Relaxed point defects in LiMg2Al9Te4Sb8 (I222)

Each is one defect in a periodic cell, named by the atoms that it adds and removes. Nearby atoms may have rearranged, and its site needn't be the most stable one. Unless it was free, the lattice is the bulk crystal's, which may come from another functional.

Mg in place of one Te atom (Al18Li2Mg5Sb16Te7, charge +1, atomic moments summing to 0.4 μB), loosely relaxed in r2SCAN+rVV10:
48
Lattice="-6.1471 -9.432 -3.0931 6.1471 -9.432 -3.0931 0 0 12.3723" pbc="T T T"
Sb -1.404 -14.215 -4.578
Al 3.003 -12.639 -3.056
Al 0.009 -9.429 -3.068
Al -2.944 -12.623 -3.016
Al 0.131 -15.859 -2.902
Sb 1.543 -7.827 -1.591
Te 4.657 -11.173 -1.489
Sb -1.682 -10.818 -1.544
Sb 1.485 -14.094 -1.443
Sb -1.548 -4.763 -1.441
Mg -3.507 -8.904 -0.288
Al -0.111 -12.421 -0.003
Mg 3.097 -9.413 0.018
Al 0.011 -6.36 0.043
Sb -1.573 -14.107 1.487
Te -4.635 -11.022 1.451
Sb 1.581 -4.753 1.505
Sb 1.496 -10.995 1.595
Sb -1.657 -7.817 1.553
Te 4.653 -7.844 1.7
Al -3.048 -12.535 3.03
Al 0.079 -15.46 3.059
Al 3.075 -12.521 3.094
Li -6.064 -9.496 3.149
Al -0.086 -9.434 3.054
Al 3.029 -6.279 3.117
Al -3.021 -6.174 3.14
Al 0.064 -3.287 3.126
Sb -1.529 -11.046 4.601
Sb 1.497 -7.881 4.556
Te -4.676 -7.689 4.641
Sb 1.638 -14.096 4.731
Te 4.726 -11.119 4.693
Sb -1.508 -4.695 4.743
Al 0.031 -12.521 6.22
Mg -3.108 -9.427 6.15
Mg 3.096 -9.426 6.194
Al 0.041 -6.349 6.169
Mg 0.652 -16.438 6.806
Sb 1.58 -4.733 7.629
Te -4.562 -11.266 7.68
Sb -1.464 -7.896 7.715
Sb 1.552 -11.001 7.827
Te 4.798 -7.643 7.83
Li 5.773 -9.983 8.838
Al -2.88 -6.324 9.243
Al 3.025 -6.168 9.345
Al 0.006 -3.377 9.268

Mg in place of one Te atom (Al18Li2Mg5Sb16Te7, charge -1, atomic moments summing to 0.2 μB), loosely relaxed in r2SCAN+rVV10:
48
Lattice="-6.1471 -9.432 -3.0931 6.1471 -9.432 -3.0931 0 0 12.3723" pbc="T T T"
Mg 0.612 -16.632 -5.397
Sb -1.304 -14.321 -4.577
Al -2.879 -12.685 -3.077
Al 2.989 -12.667 -3.07
Al -0.025 -9.429 -3.085
Al 0.359 -16.033 -2.773
Sb -1.74 -10.81 -1.558
Sb 1.538 -7.827 -1.605
Te 4.654 -11.184 -1.545
Sb -1.576 -4.764 -1.497
Sb 1.452 -14.035 -1.388
Mg -3.764 -8.822 -0.478
Li 0.028 -0.411 -0.126
Al -0.131 -12.364 -0.001
Mg 3.163 -9.371 -0.018
Al -0.03 -6.352 0.011
Te -4.624 -11.036 1.438
Sb -1.569 -14.092 1.503
Sb 1.49 -10.901 1.54
Sb -1.747 -7.841 1.456
Sb 1.578 -4.756 1.473
Te 4.623 -7.821 1.764
Al -3.057 -12.53 3.049
Al 3.018 -12.498 3.037
Al -0.115 -9.369 3.008
Al 0.073 -15.467 3.09
Li -6.062 -9.496 3.147
Al 3.004 -6.257 3.139
Al -3.023 -6.16 3.108
Al 0.059 -3.278 3.097
Sb -1.506 -11.026 4.587
Sb 1.461 -7.853 4.569
Te -4.657 -7.686 4.649
Sb 1.68 -14.083 4.69
Te 4.708 -11.122 4.664
Sb -1.509 -4.681 4.721
Al 0.044 -12.566 6.186
Mg -3.051 -9.401 6.182
Mg 3.086 -9.425 6.184
Al 0.025 -6.329 6.195
Te -4.526 -11.285 7.652
Sb 1.593 -4.731 7.653
Sb 1.531 -11.013 7.812
Sb -1.485 -7.81 7.764
Te 4.789 -7.719 7.793
Al 3.076 -6.198 9.33
Al -0.005 -3.362 9.271
Al -3.072 -6.416 9.365

Mg in place of one Te atom (Al18Li2Mg5Sb16Te7, charge -3, atomic moments summing to 0.3 μB), loosely relaxed in r2SCAN+rVV10:
48
Lattice="-6.1471 -9.432 -3.0931 6.1471 -9.432 -3.0931 0 0 12.3723" pbc="T T T"
Mg 0.366 -16.887 -5.513
Sb -1.256 -14.361 -4.582
Al 0.983 -15.96 -3.128
Al -2.871 -12.734 -3.128
Al 3.03 -12.601 -2.977
Sb -1.708 -10.879 -1.572
Sb 1.54 -7.843 -1.575
Te 4.672 -11.105 -1.467
Sb -1.556 -4.67 -1.457
Sb 1.487 -14.006 -1.354
Mg -3.775 -8.921 -0.717
Al -0.105 -12.369 0.025
Al -0.04 -6.329 0.02
Mg 3.2 -9.283 0.113
Sb -1.776 -7.885 1.387
Sb -1.566 -14.073 1.536
Te -4.594 -11.037 1.458
Sb 1.582 -4.752 1.501
Sb 1.502 -10.903 1.581
Te 4.756 -7.634 1.657
Al -0.118 -9.327 2.999
Al 0.069 -15.486 3.11
Al 2.97 -12.599 3.058
Al -3.055 -12.515 3.096
Li -6.123 -9.427 3.062
Al 3.061 -6.288 3.128
Al -3.006 -6.19 3.069
Al 0.076 -3.271 3.124
Te 4.695 -11.14 4.591
Sb -1.506 -10.969 4.615
Sb 1.446 -7.827 4.583
Te -4.648 -7.698 4.652
Sb -1.508 -4.714 4.707
Sb 1.674 -14.176 4.784
Mg 2.998 -9.518 6.095
Al 0.004 -12.59 6.182
Mg -2.995 -9.311 6.255
Al -0.01 -6.34 6.256
Te -4.508 -11.235 7.626
Te 4.616 -7.751 7.63
Sb 1.586 -4.725 7.677
Sb 1.509 -11.038 7.831
Sb -1.576 -7.683 7.943
Al -0.047 -9.409 9.283
Al 3.078 -6.203 9.348
Al 0.009 -3.308 9.274
Al -3.263 -6.455 9.799
Li -0.124 -0.487 12.089

Mg in place of one Te atom (Al18Li2Mg5Sb16Te7, charge -5, atomic moments summing to 0.3 μB), loosely relaxed in r2SCAN+rVV10:
48
Lattice="-6.1471 -9.432 -3.0931 6.1471 -9.432 -3.0931 0 0 12.3723" pbc="T T T"
Sb -1.367 -14.227 -4.506
Al 1.154 -16.01 -3.277
Al -2.985 -12.614 -3.166
Al 3.046 -12.648 -2.993
Sb -1.673 -10.886 -1.566
Sb 1.495 -7.83 -1.541
Sb -1.548 -4.692 -1.495
Sb 1.533 -14.09 -1.377
Te 4.658 -11.127 -1.443
Mg -3.743 -8.966 -0.767
Li 0.012 -18.84 -0.031
Al -0.067 -12.418 -0.027
Al -0.088 -6.354 0.032
Mg 3.159 -9.295 0.119
Sb -1.745 -7.949 1.384
Sb -1.547 -14.08 1.494
Te -4.592 -11.049 1.474
Sb 1.55 -4.735 1.477
Sb 1.48 -10.93 1.589
Te 4.73 -7.646 1.635
Al 0.084 -15.535 3.05
Al -0.082 -9.3 3.026
Al -2.926 -6.259 3.046
Al 2.912 -12.67 3.057
Al -3.022 -12.539 3.088
Al 3.062 -6.279 3.086
Al 0.066 -3.292 3.149
Te 4.668 -11.149 4.559
Sb -1.492 -10.966 4.613
Sb 1.512 -7.813 4.609
Te -4.605 -7.686 4.596
Sb -1.506 -4.737 4.721
Sb 1.66 -14.259 4.81
Mg 3.064 -9.499 6.132
Al -0.014 -12.621 6.185
Mg -2.989 -9.294 6.238
Al 0.031 -6.338 6.266
Mg 0.279 -16.632 6.738
Te -4.648 -11.075 7.649
Te 4.59 -7.677 7.647
Sb 1.616 -4.722 7.716
Sb 1.536 -11.054 7.822
Sb -1.549 -7.685 7.926
Al -0.035 -9.412 9.27
Al 0.011 -3.281 9.27
Al 3.062 -6.206 9.461
Al -3.239 -6.659 9.997
Li -0.187 -0.313 12.209

Mg in place of one Sb atom (Al18Li2Mg5Sb15Te8, charge +1, atomic moments summing to 0.7 μB), loosely relaxed in r2SCAN+rVV10:
48
Lattice="-6.1471 -9.432 -3.0931 6.1471 -9.432 -3.0931 0 0 12.3723" pbc="T T T"
Al 0.014 -15.58 -3.129
Al 3.042 -12.556 -3.069
Al -2.998 -12.476 -3.058
Li -5.991 -9.34 -2.979
Sb 1.582 -7.879 -1.659
Te 4.717 -11.085 -1.573
Sb 1.492 -14.078 -1.526
Sb -1.581 -4.674 -1.526
Sb -1.577 -10.825 -1.428
Te -4.433 -7.796 -1.261
Al 0.056 -6.287 -0.223
Al -0.07 -12.535 -0.024
Mg 3.118 -9.437 0.011
Mg -2.427 -8.911 0.68
Sb -1.598 -14.161 1.48
Sb 1.571 -11.137 1.537
Te -4.533 -11.028 1.479
Te 4.703 -7.743 1.544
Sb 1.551 -4.719 1.458
Mg -0.574 -6.959 2.439
Al -0.159 -9.736 2.933
Al -3.106 -12.632 3.04
Al -3.242 -6.34 3.019
Al 3.033 -6.292 3.034
Al -0.06 -15.591 3.103
Al 3 -12.704 3.125
Al 0.048 -3.207 3.091
Sb 1.376 -7.916 4.426
Te 4.667 -11.156 4.553
Sb -1.623 -11.116 4.624
Te -4.775 -7.774 4.645
Sb -1.565 -4.775 4.598
Sb 1.517 -14.211 4.732
Mg 3.068 -9.459 6.117
Li 0.013 -0.069 6.118
Al 0.003 -12.552 6.191
Mg -3.141 -9.433 6.183
Al -0.063 -6.388 6.164
Sb 1.502 -4.775 7.622
Sb -1.576 -14.105 7.699
Te -4.718 -11.131 7.736
Te 4.668 -7.785 7.745
Sb 1.514 -11.011 7.766
Sb -1.573 -7.867 7.795
Al 3.041 -6.231 9.23
Al -0.003 -3.284 9.231
Al -0.016 -9.447 9.272
Al -3.049 -6.308 9.351

Mg in place of one Sb atom (Al18Li2Mg5Sb15Te8, charge +3), loosely relaxed in r2SCAN+rVV10:
48
Lattice="-6.1471 -9.432 -3.0931 6.1471 -9.432 -3.0931 0 0 12.3723" pbc="T T T"
Al -0.028 -15.579 -3.149
Al -3.056 -12.521 -3.136
Al 3.003 -12.541 -3.082
Li -6.065 -9.384 -3.052
Sb 1.532 -7.944 -1.664
Sb 1.49 -14.103 -1.561
Te 4.688 -11.094 -1.605
Sb -1.594 -10.936 -1.493
Te -4.576 -7.774 -1.407
Al 0.156 -6.143 -0.383
Al -0.09 -12.584 -0.027
Mg 3.16 -9.414 -0.008
Mg -2.809 -9.12 0.33
Sb -1.604 -14.185 1.467
Te -4.609 -11.067 1.481
Sb 1.57 -11.123 1.47
Te 4.73 -7.766 1.537
Sb 1.513 -4.764 1.479
Mg -0.523 -7.009 2.438
Al -3.114 -12.655 2.995
Al 3.081 -6.313 2.993
Al -0.066 -15.61 3.082
Al 2.969 -12.702 3.103
Al -3.245 -6.25 3.079
Al -0.008 -3.211 3.056
Al 0.248 -9.939 3.356
Te 4.644 -11.175 4.528
Sb 1.432 -7.843 4.496
Sb -1.689 -11.11 4.613
Te -4.756 -7.783 4.599
Sb -1.559 -4.778 4.602
Sb 1.479 -14.195 4.698
Li -0.001 -0.08 6.139
Al -0.052 -12.572 6.182
Mg 3.098 -9.51 6.15
Mg -3.178 -9.421 6.196
Al -0.093 -6.376 6.213
Sb 1.495 -4.767 7.618
Sb -1.628 -14.144 7.67
Te -4.759 -11.147 7.708
Sb 1.468 -11.03 7.739
Te 4.651 -7.795 7.723
Sb -1.603 -7.876 7.79
Al -0.07 -9.482 9.234
Al 3.006 -6.265 9.202
Al -0.035 -3.293 9.206
Al -3.093 -6.302 9.294
Sb -1.653 -4.674 10.819

Mg in place of one Sb atom (Al18Li2Mg5Sb15Te8, charge +5), relaxed in r2SCAN+rVV10:
48
Lattice="-6.1471 -9.432 -3.0931 6.1471 -9.432 -3.0931 0 0 12.3723" pbc="T T T"
Al -0.424 -15.86 -3.561
Al 3.379 -12.314 -3.563
Al -3.108 -12.573 -3.145
Al -0.012 -9.336 -3.028
Sb -1.622 -10.943 -1.667
Te -4.68 -7.756 -1.581
Sb 1.572 -7.818 -1.597
Sb -1.492 -4.853 -1.559
Te 4.71 -11.168 -1.52
Mg 2.918 -12.693 -0.05
Mg -3.233 -9.473 0.045
Al 0.069 -6.335 0.009
Mg 3.151 -9.282 0.055
Al -0.408 -12.206 0.241
Sb -1.526 -14.204 1.473
Sb -1.568 -7.833 1.499
Sb 1.617 -4.773 1.463
Te -4.716 -11.173 1.589
Sb 1.534 -10.979 1.624
Te 4.858 -7.699 1.601
Al -3.023 -12.643 3.037
Al 3.065 -6.289 3.037
Al 0.01 -15.574 3.137
Al -0.128 -9.366 3.131
Al 0.154 -3.374 3.098
Al 3.005 -12.595 3.242
Al -2.708 -6.661 3.499
Sb 1.591 -7.927 4.519
Te 4.659 -11.106 4.649
Sb -1.568 -11.037 4.553
Sb 1.536 -14.156 4.728
Te -4.726 -7.768 4.663
Sb -1.504 -4.695 4.778
Li 0.029 -18.794 6.079
Al 0.002 -12.515 6.106
Mg -3.17 -9.542 6.217
Al 0.081 -6.541 6.208
Li 0.043 -0.085 6.222
Mg 3.073 -9.491 6.251
Sb -1.68 -14.011 7.531
Sb 1.513 -4.76 7.562
Te -4.808 -11.185 7.717
Te 4.648 -7.73 7.712
Sb -1.571 -7.913 7.75
Sb 1.38 -11.047 7.859
Al -3.04 -6.296 9.232
Al 2.975 -6.261 9.166
Al -0.014 -3.344 9.184

Mg in place of one Sb atom (Al18Li2Mg5Sb15Te8, charge -1), loosely relaxed in r2SCAN+rVV10:
48
Lattice="-6.1471 -9.432 -3.0931 6.1471 -9.432 -3.0931 0 0 12.3723" pbc="T T T"
Al -0.005 -15.57 -3.129
Al 3.029 -12.606 -3.086
Al -0.002 -9.449 -3.098
Al -3 -12.456 -3.02
Li -6.026 -9.342 -2.979
Sb 1.58 -7.851 -1.675
Te 4.702 -11.129 -1.569
Sb 1.453 -14.07 -1.503
Sb -1.558 -4.701 -1.539
Sb -1.622 -10.737 -1.413
Te -4.447 -7.782 -1.265
Al -0.099 -6.46 -0.136
Al -0.096 -12.481 -0.049
Mg 3.07 -9.465 -0.01
Mg -2.288 -8.698 0.764
Te -4.55 -11.068 1.427
Sb 1.536 -4.739 1.378
Sb -1.619 -14.154 1.452
Te 4.679 -7.762 1.53
Sb 1.558 -11.154 1.569
Mg -0.634 -7.028 2.464
Al -0.343 -9.745 2.749
Al -3.301 -6.569 2.812
Al 3.017 -12.773 3.05
Al -3.121 -12.628 3.035
Al 2.987 -6.286 3.011
Al -0.086 -15.6 3.079
Al 0.044 -3.295 3.086
Sb 1.359 -7.954 4.382
Te 4.641 -11.183 4.514
Sb -1.619 -4.88 4.519
Sb -1.59 -11.149 4.619
Sb 1.516 -14.23 4.703
Te -4.834 -7.804 4.661
Mg -3.141 -9.46 6.146
Mg 3.039 -9.459 6.066
Al -0.065 -6.408 6.11
Li 0.014 -0.101 6.085
Al 0.001 -12.585 6.189
Sb 1.477 -4.779 7.599
Sb -1.594 -14.1 7.698
Te -4.734 -11.128 7.727
Te 4.637 -7.786 7.725
Sb 1.519 -11.028 7.753
Sb -1.571 -7.884 7.77
Al 3.019 -6.227 9.221
Al -0.026 -3.287 9.219
Al -3.05 -6.315 9.334

Mg in place of one Sb atom (Al18Li2Mg5Sb15Te8, charge -3), loosely relaxed in r2SCAN+rVV10:
48
Lattice="-6.1471 -9.432 -3.0931 6.1471 -9.432 -3.0931 0 0 12.3723" pbc="T T T"
Sb -1.315 -14.292 -4.482
Al 2.674 -12.944 -3.168
Al -2.982 -12.676 -3.229
Li -6.012 -9.347 -3.046
Al 1.026 -14.525 -1.93
Te 4.708 -11.091 -1.556
Sb -1.597 -11.028 -1.646
Sb 1.556 -7.888 -1.624
Te -4.706 -7.608 -1.517
Sb -1.583 -4.776 -1.537
Mg 2.725 -12.808 -0.368
Al -0.065 -12.785 -0.281
Mg -3.171 -9.381 -0.14
Al -0.023 -6.391 -0.042
Mg 3.138 -9.361 0.134
Sb 1.553 -4.766 1.434
Sb -1.624 -14.168 1.454
Te -4.708 -11.138 1.518
Sb 1.392 -11.084 1.551
Sb -1.585 -7.876 1.562
Te 4.724 -7.665 1.563
Al -3.357 -6.208 2.744
Al 2.978 -12.668 3.044
Al -3.07 -12.627 3.043
Al 3.029 -6.356 3.019
Al -0.039 -15.596 3.056
Al -0.066 -9.426 3.094
Li 6.044 -9.428 3.057
Al 0.008 -3.325 3.056
Te 4.648 -11.195 4.576
Sb -1.577 -11.057 4.567
Sb 1.495 -7.865 4.569
Te -4.73 -7.764 4.611
Sb -1.616 -4.856 4.601
Sb 1.524 -14.172 4.682
Mg 3.111 -9.44 6.15
Al -0.095 -12.605 6.211
Mg -3.149 -9.447 6.157
Al 0.01 -6.349 6.19
Te -4.738 -11.16 7.706
Sb 1.525 -11.044 7.699
Sb -1.526 -7.885 7.741
Te 4.677 -7.759 7.744
Sb 1.576 -4.772 7.694
Al 0.009 -9.488 9.246
Al -0.029 -3.341 9.249
Al -3.064 -6.37 9.281
Al 3.141 -6.177 9.385

Mg in place of one Sb atom (Al18Li2Mg5Sb15Te8, charge +2, atomic moments summing to 0.3 μB), loosely relaxed in r2SCAN+rVV10:
48
Lattice="-6.1471 -9.432 -3.0931 6.1471 -9.432 -3.0931 0 0 12.3723" pbc="T T T"
Al -0.01 -15.528 -3.139
Al 3.039 -12.574 -3.071
Al -3.028 -12.45 -3.06
Al -0.018 -9.456 -3.093
Li -6.052 -9.361 -3.023
Sb 1.597 -7.893 -1.677
Te 4.713 -11.103 -1.588
Sb 1.505 -14.09 -1.513
Sb -1.577 -4.705 -1.505
Sb -1.584 -10.818 -1.41
Te -4.548 -7.741 -1.373
Al 0.074 -6.332 -0.22
Al -0.077 -12.535 -0.016
Mg 3.183 -9.394 -0.018
Mg -2.685 -8.84 0.493
Sb 1.546 -4.733 1.444
Sb -1.584 -14.153 1.485
Sb 1.618 -11.113 1.49
Te -4.576 -11.032 1.451
Te 4.748 -7.736 1.543
Mg -0.551 -7.011 2.467
Al -3.11 -12.611 2.99
Al -3.269 -6.438 2.995
Al 3.096 -6.257 2.985
Al -0.062 -15.59 3.109
Al 3.013 -12.73 3.09
Al 0.028 -3.235 3.066
Al 0.302 -9.935 3.378
Sb 1.452 -7.809 4.492
Te 4.654 -11.188 4.551
Sb -1.66 -11.082 4.617
Sb -1.58 -4.83 4.551
Sb 1.504 -14.183 4.712
Te -4.811 -7.798 4.658
Li -0.002 -0.1 6.132
Al -0.021 -12.549 6.194
Mg 3.109 -9.493 6.164
Mg -3.151 -9.392 6.209
Al -0.085 -6.345 6.217
Sb 1.512 -4.728 7.62
Sb -1.616 -14.078 7.699
Te -4.73 -11.112 7.723
Te 4.654 -7.759 7.748
Sb 1.5 -11.026 7.769
Sb -1.567 -7.859 7.813
Al 3.023 -6.213 9.222
Al -0.012 -3.289 9.25
Al -3.056 -6.273 9.323

Mg in place of one Sb atom (Al18Li2Mg5Sb15Te8, charge +4, atomic moments summing to 0.3 μB), relaxed in r2SCAN+rVV10:
48
Lattice="-6.1471 -9.432 -3.0931 6.1471 -9.432 -3.0931 0 0 12.3723" pbc="T T T"
Al -0.384 -15.857 -3.523
Al 3.193 -12.473 -3.331
Al -3.094 -12.583 -3.138
Al -0.007 -9.37 -3.067
Sb -1.569 -10.991 -1.663
Te -4.655 -7.762 -1.562
Sb 1.568 -7.844 -1.609
Te 4.701 -11.162 -1.513
Sb -1.531 -4.822 -1.513
Mg 2.746 -12.851 -0.216
Mg -3.164 -9.499 0.038
Mg 3.158 -9.314 0.046
Al 0.056 -6.351 -0.014
Al -0.265 -12.31 0.165
Sb -1.536 -14.187 1.48
Sb -1.551 -7.836 1.513
Sb 1.59 -4.77 1.455
Te -4.703 -11.169 1.572
Sb 1.545 -10.968 1.622
Te 4.835 -7.698 1.607
Al 3.048 -6.271 3.047
Al 0.011 -15.565 3.125
Al -3.027 -12.628 3.053
Li -6.089 -9.504 3.12
Al -0.101 -9.369 3.138
Al 0.116 -3.356 3.091
Al 3.015 -12.579 3.212
Al -2.797 -6.523 3.372
Sb 1.579 -7.895 4.548
Te 4.679 -11.105 4.645
Sb -1.564 -11.026 4.562
Te -4.717 -7.736 4.638
Sb 1.542 -14.14 4.719
Sb -1.508 -4.684 4.768
Li 0.014 -18.817 6.119
Al 0.007 -12.505 6.121
Mg -3.157 -9.498 6.195
Mg 3.111 -9.464 6.231
Al 0.052 -6.485 6.21
Sb -1.656 -14.03 7.545
Sb 1.51 -4.745 7.604
Te -4.772 -11.155 7.727
Te 4.678 -7.729 7.726
Sb 1.437 -11.026 7.815
Sb -1.569 -7.892 7.761
Al -3.034 -6.276 9.244
Al 2.984 -6.271 9.179
Al -0.026 -3.32 9.238

Mg in place of one Sb atom (Al18Li2Mg5Sb15Te8, charge -2, atomic moments summing to 0.4 μB), loosely relaxed in r2SCAN+rVV10:
48
Lattice="-6.1471 -9.432 -3.0931 6.1471 -9.432 -3.0931 0 0 12.3723" pbc="T T T"
Sb -1.335 -14.241 -4.501
Al 2.695 -12.926 -3.239
Al -3.008 -12.65 -3.238
Li -6.006 -9.329 -2.998
Al 1.077 -14.492 -1.864
Sb -1.62 -11.003 -1.658
Te 4.637 -11.171 -1.595
Sb 1.562 -7.887 -1.611
Sb -1.567 -4.786 -1.554
Te -4.724 -7.525 -1.43
Al -0.142 -12.765 -0.267
Mg 2.713 -12.847 -0.349
Mg -3.197 -9.378 -0.133
Al -0.019 -6.388 -0.037
Mg 3.188 -9.335 0.121
Sb 1.555 -4.765 1.428
Sb -1.64 -14.173 1.473
Te -4.736 -11.137 1.505
Sb 1.435 -11.091 1.511
Te 4.783 -7.593 1.543
Sb -1.578 -7.896 1.552
Al -3.309 -6.285 2.829
Al -3.098 -12.625 3.037
Li 6.038 -9.415 3.043
Al 3.034 -6.35 3.01
Al 0.006 -3.342 3.044
Al -0.036 -15.592 3.068
Al 2.983 -12.674 3.057
Al -0.073 -9.455 3.073
Sb -1.586 -11.064 4.545
Sb 1.511 -7.897 4.542
Te 4.656 -11.191 4.562
Te -4.736 -7.785 4.632
Sb -1.607 -4.856 4.611
Sb 1.526 -14.172 4.688
Mg 3.138 -9.438 6.148
Al -0.095 -12.587 6.19
Mg -3.138 -9.468 6.161
Al 0.014 -6.402 6.183
Te -4.763 -11.145 7.704
Sb 1.518 -11.025 7.681
Sb 1.567 -4.786 7.684
Sb -1.537 -7.899 7.753
Te 4.693 -7.762 7.759
Al -0.028 -3.338 9.235
Al 0.018 -9.482 9.253
Al -3.071 -6.371 9.289
Al 3.145 -6.195 9.383

Al in place of one Te atom (Al19Li2Mg4Sb16Te7, charge +1), relaxed in r2SCAN+rVV10:
48
Lattice="-6.1471 -9.432 -3.0931 6.1471 -9.432 -3.0931 0 0 12.3723" pbc="T T T"
Al -3.024 -12.695 -3.199
Al 3.039 -12.52 -3.116
Li -5.986 -9.373 -3.069
Al 0.056 -15.766 -3.026
Sb -1.577 -11.002 -1.758
Te 4.718 -11.038 -1.59
Sb 1.523 -7.862 -1.602
Sb 1.496 -14.032 -1.543
Al -3.836 -7.309 -0.794
Al -0.086 -12.483 -0.051
Al 0.014 -6.244 -0.123
Mg 3.089 -9.434 0.013
Mg -2.814 -9.994 0.4
Sb -1.746 -7.643 1.405
Sb -1.581 -14.14 1.456
Sb 1.54 -4.723 1.459
Sb 1.471 -11.026 1.558
Te 4.63 -7.771 1.618
Te -4.827 -11.234 1.656
Al -0.127 -9.458 2.984
Al -0.063 -3.302 3.022
Al -0.011 -15.54 3.107
Al -3.063 -12.682 3.099
Al 2.957 -12.614 3.123
Li 6.112 -9.408 3.125
Al 2.99 -6.261 3.052
Al -3.169 -6.146 3.127
Sb 1.395 -7.832 4.458
Te 4.626 -11.107 4.594
Sb -1.581 -11.044 4.557
Te -4.726 -7.711 4.621
Sb -1.602 -4.694 4.68
Sb 1.58 -14.202 4.762
Mg 3.035 -9.384 6.108
Al -0.02 -6.312 6.123
Al 0.006 -12.554 6.168
Mg -3.111 -9.41 6.15
Sb -1.46 -14.249 7.678
Te -4.648 -11.134 7.706
Sb 1.507 -10.984 7.738
Sb -1.504 -7.826 7.7
Te 4.706 -7.776 7.724
Sb 1.542 -4.793 7.682
Al 0.011 -9.375 9.209
Al 0.01 -3.237 9.202
Al -2.946 -6.376 9.34
Al 3.059 -6.301 9.266
Sb -1.541 -4.617 10.823

Al in place of one Te atom (Al19Li2Mg4Sb16Te7, charge +3), relaxed in r2SCAN+rVV10:
48
Lattice="-6.1471 -9.432 -3.0931 6.1471 -9.432 -3.0931 0 0 12.3723" pbc="T T T"
Al -3.072 -12.668 -3.198
Al -0.048 -15.502 -3.078
Al 3.041 -12.435 -3.101
Li -5.921 -9.363 -3.036
Sb -1.56 -11.044 -1.752
Te 4.761 -11.046 -1.586
Sb 1.537 -7.872 -1.602
Sb 1.585 -14.063 -1.538
Sb -1.586 -4.695 -1.454
Al -3.53 -6.817 -0.478
Al 0.086 -6.289 -0.064
Al -0.144 -12.538 -0.047
Mg 3.133 -9.432 -0.005
Mg -2.779 -9.929 0.377
Sb -1.611 -14.188 1.461
Sb 1.487 -11.068 1.484
Te 4.752 -7.752 1.528
Sb -1.636 -7.656 1.518
Sb 1.564 -4.726 1.481
Te -4.814 -11.19 1.62
Al -0.083 -9.57 3.01
Al 3.01 -6.311 3.024
Al -0.041 -3.31 3.041
Al -0.043 -15.581 3.097
Al -3.123 -12.698 3.062
Al 2.961 -12.608 3.086
Li 6.105 -9.441 3.135
Al -3.132 -6.196 3.195
Sb 1.406 -7.907 4.449
Sb -1.645 -11.059 4.53
Te 4.606 -11.155 4.606
Te -4.751 -7.728 4.622
Sb 1.486 -14.126 4.706
Sb -1.586 -4.706 4.703
Mg -3.21 -9.479 6.14
Mg 3.075 -9.387 6.13
Al -0.087 -6.4 6.122
Al -0.031 -12.473 6.15
Sb -1.539 -14.164 7.581
Sb 1.507 -4.877 7.63
Te -4.761 -11.223 7.68
Sb 1.491 -10.958 7.727
Sb -1.61 -7.928 7.764
Te 4.742 -7.81 7.756
Al -0.023 -3.33 9.128
Al 3.047 -6.344 9.224
Al -2.969 -6.182 9.161
Al 0.012 -9.396 9.259

Al in place of one Te atom (Al19Li2Mg4Sb16Te7, charge -3), relaxed in r2SCAN+rVV10:
48
Lattice="-6.1471 -9.432 -3.0931 6.1471 -9.432 -3.0931 0 0 12.3723" pbc="T T T"
Sb -1.457 -14.116 -4.57
Al 0.334 -15.871 -3.31
Al -2.994 -12.51 -3.118
Al 0.018 -9.417 -3.082
Al 3.029 -12.685 -3.043
Al -5.147 -8.022 -1.994
Sb 1.585 -7.815 -1.59
Sb 1.488 -14.189 -1.509
Te 4.636 -11.19 -1.511
Sb -1.583 -10.884 -1.522
Sb -1.583 -4.78 -1.515
Mg -3.38 -9.019 -0.291
Al -0.001 -12.484 -0.07
Mg 3.195 -9.347 0.045
Al 0.015 -6.31 0.007
Sb -1.524 -14.077 1.493
Te -4.593 -11.059 1.502
Sb 1.531 -10.97 1.548
Sb -1.578 -7.846 1.541
Sb 1.591 -4.691 1.485
Te 4.738 -7.687 1.623
Al -0.026 -9.407 3.043
Al 0.066 -15.477 3.124
Al -3.026 -12.552 3.079
Al 2.994 -12.577 3.101
Li -6.089 -9.419 3.085
Al -2.99 -6.198 3.083
Al 3.074 -6.244 3.084
Al 0.061 -3.263 3.123
Sb 1.504 -7.822 4.55
Te 4.702 -11.103 4.617
Sb -1.507 -10.992 4.611
Te -4.636 -7.685 4.659
Sb -1.511 -4.699 4.728
Sb 1.669 -14.154 4.779
Mg 3.066 -9.41 6.146
Al 0.029 -12.556 6.196
Mg -3.036 -9.364 6.249
Al 0.013 -6.352 6.221
Te 4.613 -7.647 7.647
Te -4.713 -11.103 7.677
Sb 1.581 -4.722 7.671
Sb 1.571 -11.021 7.814
Sb -1.512 -7.764 7.871
Li 5.785 -9.697 8.996
Al 3.102 -6.165 9.333
Al -0.013 -3.323 9.271
Al -3.259 -6.561 9.619

Al in place of one Te atom (Al19Li2Mg4Sb16Te7, charge -2, atomic moments summing to 0.3 μB), relaxed in r2SCAN+rVV10:
48
Lattice="-6.1471 -9.432 -3.0931 6.1471 -9.432 -3.0931 0 0 12.3723" pbc="T T T"
Al 0.093 -15.665 -3.23
Al 3.014 -12.641 -3.086
Al -3.047 -12.546 -3.133
Sb -1.529 -11.004 -1.585
Al -4.785 -7.764 -1.627
Sb 1.547 -7.829 -1.608
Sb 1.505 -14.144 -1.506
Te 4.65 -11.161 -1.542
Sb -1.578 -4.739 -1.54
Mg -3.335 -9.443 -0.191
Li 0.008 -18.841 -0.016
Al 0.026 -12.513 -0.022
Mg 3.164 -9.36 0.009
Al -0.043 -6.338 -0.029
Li 0.048 -0.147 0.073
Sb -1.544 -14.113 1.488
Sb -1.627 -7.892 1.5
Sb 1.538 -4.723 1.457
Te -4.701 -11.167 1.567
Sb 1.532 -10.953 1.554
Te 4.692 -7.677 1.593
Al -0.025 -9.384 3.041
Al 0.033 -15.512 3.124
Al -3.02 -12.591 3.085
Al 3.014 -12.554 3.069
Al -3.038 -6.252 3.052
Al 3.035 -6.241 3.066
Al -0.011 -3.316 3.092
Te 4.695 -11.107 4.622
Sb -1.528 -10.977 4.575
Sb 1.538 -7.837 4.564
Te -4.693 -7.705 4.637
Sb 1.614 -14.083 4.704
Sb -1.564 -4.749 4.698
Al 0.01 -12.503 6.171
Mg -3.063 -9.365 6.201
Mg 3.151 -9.369 6.211
Al 0.021 -6.349 6.179
Sb -1.544 -14.071 7.709
Te -4.702 -11.082 7.684
Sb 1.577 -4.741 7.662
Sb 1.552 -10.987 7.779
Sb -1.511 -7.775 7.798
Te 4.775 -7.72 7.809
Al -0.009 -9.413 9.266
Al 3.078 -6.221 9.292
Al 0.004 -3.303 9.266
Al -3.179 -6.383 9.39
